Relaxed structures: Pnma HfSi(001) on P21/m Zn3Mo2O9(001)

2 cells of HfSi(001) on 1 of Zn3Mo2O9(001), with [100] along [010]; the film is strained by +3.5% and +2.6% in the plane and −1.3% along its normal. The learned potential PET-MAD placed the film on the substrate, for up to three pairs of terminations. DFT then relaxed up to 6 Å on each side of the interface, with the rest of the substrate held and the rest of the film rigid, and the same atoms of each slab alone.

The interface (20 Hf, 12 Mo, 54 O, 20 Si and 18 Zn atoms), relaxed in r2SCAN+rVV10:
124
Lattice="7.0909 0 0 0 7.7214 0 0 0 48" pbc="T T F"
O 5.316 3.381 7.175
Zn 3.543 3.959 7.332
Zn 7.089 3.959 7.333
O 1.771 4.559 7.251
O 5.312 0.161 8.302
Zn 5.316 2.074 8.606
O 0.332 2.291 8.605
O 3.212 2.291 8.607
O 3.875 5.458 8.817
O 6.758 5.463 8.812
Zn 1.77 5.648 8.854
O 1.772 7.57 9.009
Mo 5.315 6.405 9.245
Mo 1.772 1.564 9.347
O 5.317 2.199 10.572
O 1.774 5.049 10.734
O 5.317 6.798 10.955
O 1.771 1.802 11.081
Mo 5.318 2.426 12.307
Mo 1.773 5.428 12.444
O 5.318 4.16 12.601
Zn 5.318 6.088 12.774
O 0.34 6.386 12.884
O 3.205 6.386 12.884
O 3.886 1.674 13.049
O 6.75 1.674 13.049
Zn 1.773 1.994 13.009
O 1.773 3.917 13.352
Zn 0 0.067 14.531
Zn 3.545 0.067 14.531
O 5.318 7.024 14.484
O 1.773 0.83 14.577
O 5.318 3.938 15.709
O 0.341 6.18 16.012
O 3.205 6.18 16.012
Zn 5.318 5.861 16.052
O 3.886 1.468 16.177
O 6.751 1.468 16.177
Zn 1.773 1.767 16.287
O 1.773 3.695 16.46
Mo 5.318 2.427 16.617
Mo 1.773 5.428 16.754
O 5.318 5.999 17.988
O 1.773 1.165 18.144
O 5.318 2.796 18.335
O 1.773 5.683 18.492
Mo 5.318 6.253 19.725
Mo 1.773 1.534 19.862
O 5.318 0.266 20.019
Zn 5.318 2.194 20.193
O 0.34 2.492 20.303
O 3.205 2.492 20.303
Zn 1.773 5.821 20.428
O 3.886 5.502 20.468
O 6.75 5.502 20.468
O 1.773 0.023 20.771
O 5.318 3.13 21.903
Zn 0 3.894 21.949
Zn 3.545 3.894 21.949
O 1.773 4.658 21.995
O 5.318 0.044 23.127
O 3.228 2.177 23.272
O 6.682 5.307 23.407
Zn 5.359 1.982 23.488
O 0.393 2.304 23.579
O 3.783 5.308 23.55
Zn 1.706 5.647 23.68
Mo 5.265 6.201 23.944
O 1.762 7.542 24.114
Mo 1.878 1.581 24.246
O 5.286 2.707 25.314
O 1.27 4.947 25.48
O 5.343 6.336 25.688
O 2.212 2.065 25.904
O 2.494 6.91 26.901
Mo 5.862 2.515 26.971
Mo 1.317 5.628 27.096
O 5.259 0.795 27.288
Zn 4.419 6.766 27.305
O 6.582 4.183 27.454
O 0.352 1.728 27.775
Zn 2.266 2.207 27.899
O 7.061 6.541 28.03
O 2.151 4.495 28.231
Hf 6.402 0.565 29.184
Si 4.379 2.622 29.234
Hf 6.187 4.849 29.333
Si 4.223 6.595 29.627
Hf 2.681 4.585 30.426
Si 0.681 2.715 30.539
Hf 2.761 0.855 30.612
Si 0.848 6.599 30.677
Hf 5.303 2.719 31.87
Si 0.192 0.802 31.99
Si 0.192 4.639 31.988
Hf 5.39 6.584 31.984
Si 3.711 4.646 33.041
Si 3.721 0.787 33.092
Hf 1.73 2.716 33.146
Hf 1.745 6.572 33.212
Hf 6.29 0.79 34.494
Hf 6.29 4.651 34.494
Si 4.311 2.717 34.57
Si 4.311 6.578 34.57
Si 0.767 2.716 35.683
Si 0.767 6.577 35.683
Hf 2.745 0.792 35.76
Hf 2.745 4.652 35.76
Si 0.193 0.786 37.123
Hf 5.311 2.717 37.088
Si 0.193 4.647 37.123
Hf 5.311 6.577 37.088
Si 3.759 0.787 38.28
Hf 1.788 2.716 38.289
Si 3.759 4.648 38.28
Hf 1.788 6.577 38.289
Hf 6.344 0.788 39.645
Hf 6.344 4.649 39.645
Si 4.33 2.719 39.837
Si 4.33 6.58 39.837
Hf 2.536 0.789 40.728
Hf 2.536 4.65 40.728
Si 0.732 2.72 40.824
Si 0.732 6.581 40.824

The strained slab of Pnma HfSi(001) alone (20 Hf and 20 Si atoms), relaxed in r2SCAN+rVV10:
40
Lattice="7.0909 0 0 0 7.7214 0 0 0 25.6" pbc="T T F"
Si 4.236 2.721 7.101
Si 4.236 6.582 7.101
Hf 6.024 0.79 7.209
Hf 6.024 4.651 7.209
Si 0.714 2.721 8.075
Si 0.714 6.581 8.075
Hf 2.76 0.79 8.3
Hf 2.76 4.651 8.3
Hf 5.335 2.72 9.646
Hf 5.335 6.581 9.646
Si 0.182 0.79 9.67
Si 0.182 4.651 9.67
Si 3.704 0.789 10.795
Hf 1.743 2.72 10.805
Si 3.704 4.65 10.795
Hf 1.743 6.581 10.805
Hf 6.269 0.792 12.168
Si 4.29 2.719 12.244
Hf 6.269 4.653 12.168
Si 4.29 6.58 12.244
Hf 2.725 0.793 13.434
Si 0.746 2.718 13.357
Hf 2.725 4.654 13.434
Si 0.746 6.579 13.357
Si 0.172 0.788 14.797
Hf 5.29 2.719 14.762
Si 0.172 4.649 14.797
Hf 5.29 6.579 14.762
Si 3.738 0.789 15.954
Hf 1.768 2.718 15.963
Si 3.738 4.65 15.954
Hf 1.768 6.579 15.963
Hf 6.323 0.79 17.32
Hf 6.323 4.651 17.32
Si 4.309 2.721 17.512
Si 4.309 6.582 17.512
Hf 2.516 0.791 18.403
Hf 2.516 4.652 18.403
Si 0.711 2.722 18.498
Si 0.711 6.582 18.498

The interface (20 Hf, 12 Mo, 54 O, 20 Si and 18 Zn atoms), relaxed in r2SCAN+rVV10:
124
Lattice="7.0909 0 0 0 7.7214 0 0 0 48" pbc="T T F"
O 5.319 0.203 6.891
O 0.253 2.396 7.244
O 3.292 2.394 7.237
O 3.792 5.528 7.243
O 6.844 5.529 7.246
Zn 5.316 2.044 7.423
O 1.771 7.71 7.471
Zn 1.771 5.798 7.584
Mo 5.317 6.35 7.686
Mo 1.773 1.704 7.879
O 5.31 2.271 9.315
O 1.778 5.024 9.342
O 5.315 6.626 9.427
O 1.776 1.819 9.638
Mo 5.319 2.496 11.044
Mo 1.774 5.426 11.054
O 5.325 4.222 11.343
Zn 5.318 6.159 11.322
O 0.344 6.393 11.467
O 3.205 6.393 11.469
Zn 1.773 1.985 11.586
O 3.878 1.727 11.74
O 6.761 1.722 11.731
O 1.773 3.917 11.954
Zn 0 0.067 13.133
Zn 3.545 0.067 13.133
O 5.318 7.024 13.086
O 1.773 0.83 13.179
O 5.318 3.938 14.311
O 0.341 6.18 14.614
O 3.205 6.18 14.614
Zn 5.318 5.861 14.654
O 3.886 1.468 14.779
O 6.751 1.468 14.779
Zn 1.773 1.767 14.889
O 1.773 3.695 15.062
Mo 5.318 2.427 15.219
Mo 1.773 5.428 15.356
O 5.318 5.999 16.59
O 1.773 1.165 16.746
O 5.318 2.796 16.938
O 1.773 5.683 17.094
Mo 5.318 6.253 18.328
Mo 1.773 1.534 18.464
O 5.318 0.266 18.621
Zn 5.318 2.194 18.795
O 0.34 2.492 18.905
O 3.205 2.492 18.905
Zn 1.773 5.821 19.03
O 3.886 5.502 19.07
O 6.75 5.502 19.07
O 1.773 0.023 19.373
O 5.318 3.13 20.505
Zn 0 3.894 20.551
Zn 3.545 3.894 20.551
O 1.773 4.658 20.597
O 5.318 0.044 21.729
O 0.341 2.286 22.032
O 3.205 2.286 22.032
Zn 5.318 1.967 22.072
O 3.886 5.296 22.198
O 6.751 5.296 22.198
Zn 1.773 5.594 22.307
O 1.773 7.522 22.481
Mo 5.318 6.254 22.638
Mo 1.773 1.534 22.775
O 5.3 2.221 23.967
O 1.819 4.801 24.231
O 5.321 6.741 24.308
O 1.765 1.827 24.507
Mo 5.299 2.575 25.675
O 5.317 4.305 25.902
Mo 1.815 5.362 25.904
Zn 5.506 6.185 26.149
O 0.423 6.371 26.096
O 3.211 6.395 26.126
O 3.835 1.928 26.439
O 6.764 1.892 26.437
Zn 1.73 2.162 26.446
O 1.816 4.048 27.247
Zn 3.539 0.116 27.598
O 5.264 7.304 27.591
O 1.795 0.746 27.775
Zn 6.596 0.74 28.16
Hf 1.688 4.318 29.538
Hf 1.677 0.51 29.769
Si 6.888 2.486 29.81
Si 6.988 6.224 29.755
Si 3.388 6.257 30.609
Si 3.437 2.428 30.651
Hf 5.452 0.439 30.911
Hf 5.435 4.396 30.928
Si 2.85 4.326 32.217
Si 2.872 0.476 32.292
Hf 0.925 2.4 32.253
Hf 0.934 6.254 32.271
Si 6.383 0.469 33.389
Hf 4.424 2.412 33.403
Si 6.402 4.33 33.393
Hf 4.434 6.245 33.401
Hf 1.869 0.467 34.77
Si 6.981 2.395 34.846
Hf 1.869 4.328 34.77
Si 6.981 6.255 34.846
Hf 5.415 0.469 36.036
Si 3.436 2.393 35.959
Hf 5.415 4.33 36.036
Si 3.436 6.254 35.959
Si 2.862 0.464 37.399
Hf 0.889 2.394 37.364
Si 2.862 4.324 37.399
Hf 0.889 6.255 37.364
Si 6.428 0.465 38.556
Hf 4.458 2.394 38.565
Si 6.428 4.325 38.556
Hf 4.458 6.254 38.565
Hf 1.922 0.465 39.922
Hf 1.922 4.326 39.922
Si 7 2.396 40.114
Si 7 6.257 40.114
Hf 5.206 0.466 41.005
Hf 5.206 4.327 41.005
Si 3.401 2.397 41.1
Si 3.401 6.258 41.1

The interface (20 Hf, 12 Mo, 54 O, 20 Si and 18 Zn atoms), relaxed in r2SCAN+rVV10:
124
Lattice="7.0909 0 0 0 7.7214 0 0 0 50.4" pbc="T T F"
O 1.774 5.267 7.296
O 5.31 1.805 7.357
O 5.32 4.227 8.799
Mo 5.317 2.444 8.915
Mo 1.773 5.644 8.934
O 0.24 6.542 9.34
O 3.308 6.542 9.341
Zn 5.317 5.953 9.51
O 3.802 1.856 9.737
O 6.835 1.854 9.731
O 1.773 4.128 9.871
Zn 1.772 2.271 9.975
Zn 3.556 0.105 11.042
Zn 7.076 0.112 11.04
O 5.318 7.033 11.105
O 1.774 0.823 11.234
O 5.316 3.938 12.303
O 0.345 6.164 12.61
O 3.201 6.163 12.609
Zn 5.317 5.869 12.67
O 3.889 1.473 12.795
O 6.748 1.477 12.79
Zn 1.773 1.754 12.935
O 1.773 3.695 13.068
Mo 5.318 2.427 13.225
Mo 1.773 5.428 13.362
O 5.318 5.999 14.595
O 1.773 1.165 14.752
O 5.318 2.796 14.943
O 1.773 5.683 15.1
Mo 5.318 6.253 16.333
Mo 1.773 1.534 16.47
O 5.318 0.266 16.627
Zn 5.318 2.194 16.8
O 0.34 2.492 16.91
O 3.205 2.492 16.91
Zn 1.773 5.821 17.035
O 3.886 5.502 17.075
O 6.75 5.502 17.075
O 1.773 0.023 17.378
O 5.318 3.13 18.51
Zn 0 3.894 18.557
Zn 3.545 3.894 18.557
O 1.773 4.658 18.603
O 5.318 0.044 19.735
O 0.341 2.286 20.038
O 3.205 2.286 20.038
Zn 5.318 1.967 20.078
O 3.886 5.296 20.203
O 6.751 5.296 20.203
Zn 1.773 5.594 20.313
O 1.773 7.522 20.486
Mo 5.318 6.254 20.643
Mo 1.773 1.534 20.78
O 5.318 2.105 22.014
O 1.773 4.992 22.17
O 5.318 6.623 22.361
O 1.773 1.789 22.518
Mo 5.318 2.359 23.752
Mo 1.773 5.361 23.888
O 5.338 4.092 23.981
Zn 5.321 6.002 24.205
O 3.237 6.342 24.17
O 0.334 6.33 24.318
O 3.911 1.58 24.516
O 6.76 1.596 24.473
Zn 1.828 1.91 24.486
O 1.785 3.829 24.753
Zn 7.048 0.042 25.835
O 5.352 6.796 26.01
Zn 3.472 7.528 25.955
O 1.744 0.77 26.078
O 2.408 5.901 26.623
O 4.946 3.616 26.737
O 6.727 1.498 27.477
Zn 5.276 5.478 27.46
O 3.968 0.954 27.676
Mo 5.176 2.252 27.821
O 0.09 4.956 27.844
Zn 1.748 1.334 27.975
Mo 1.867 4.955 28.008
O 2.598 3.203 28.281
O 3.794 5.703 28.741
O 5.213 2.823 29.547
Hf 3.051 6.626 30.331
Si 1.159 0.947 30.385
Hf 3.019 2.985 30.356
Si 1.083 4.854 30.581
Hf 6.556 2.868 31.431
Si 4.601 0.869 31.571
Si 4.687 4.869 31.643
Hf 6.681 6.802 31.66
Hf 2.16 0.95 32.964
Si 4.137 2.872 32.979
Hf 2.204 4.812 33.009
Si 4.103 6.747 33.035
Si 0.526 2.879 34.06
Si 0.556 6.741 34.118
Hf 5.683 0.936 34.171
Hf 5.685 4.818 34.195
Hf 3.111 2.881 35.51
Hf 3.111 6.741 35.51
Si 1.132 0.947 35.586
Si 1.132 4.808 35.586
Si 4.679 0.946 36.699
Si 4.679 4.807 36.699
Hf 6.657 2.882 36.776
Hf 6.657 6.743 36.776
Hf 2.132 0.947 38.104
Si 4.105 2.877 38.139
Hf 2.132 4.807 38.104
Si 4.105 6.738 38.139
Hf 5.7 0.946 39.305
Si 0.58 2.878 39.297
Hf 5.7 4.807 39.305
Si 0.58 6.739 39.297
Hf 3.165 2.879 40.662
Hf 3.165 6.739 40.662
Si 1.151 0.949 40.854
Si 1.151 4.81 40.854
Hf 6.448 2.88 41.745
Hf 6.448 6.74 41.745
Si 4.644 0.95 41.84
Si 4.644 4.811 41.84
